Relaxed crystal structures

Ba3TlN (C2/m), relaxed in r2SCAN:
{"group": "C2/m", "cell": {"a": 13.515, "b": 7.911, "c": 6.848, "beta": 97.72}, "sites": [["Ba", "4i", 0.1539, 0, 0.298], ["Ba", "8j", 0.0789, 0.2295, 0.7744], ["Tl", "4i", 0.3409, 0, 0.7529], ["N", "2a", 0, 0, 0], ["N", "2c", 0, 0, 0.5]]}
